Relaxed crystal structures

PdNb2O6 (Immm), relaxed in r2SCAN:
{"group": "Immm", "cell": {"a": 7.73, "b": 7.636, "c": 7.478}, "sites": [["Nb", "8k", 0.25, 0.25, 0.25], ["Pd", "2d", 0.5, 0, 0.5], ["Pd", "2c", 0.5, 0.5, 0], ["O", "8l", 0, 0.3144, 0.1978], ["O", "8m", 0.1781, 0, 0.3009], ["O", "8n", 0.2812, 0.1942, 0]]}

LuPaO4 (I41/amd), no spin, relaxed in r2SCAN:
{"group": "I4_1/amd", "origin": 2, "cell": {"a": 5.315, "c": 10.654}, "sites": [["Lu", "4a", 0, 0.75, 0.125], ["Pa", "4b", 0, 0.25, 0.375], ["O", "16f", 0.256, 0, 0]]}

TlPaO4 (P4/nbm), relaxed in r2SCAN:
{"group": "P4/nbm", "origin": 2, "cell": {"a": 5.43, "c": 5.416}, "sites": [["Tl", "2c", 0.75, 0.25, 0], ["Pa", "2b", 0.25, 0.25, 0.5], ["O", "8m", 0.0392, 0.9608, 0.2715]]}
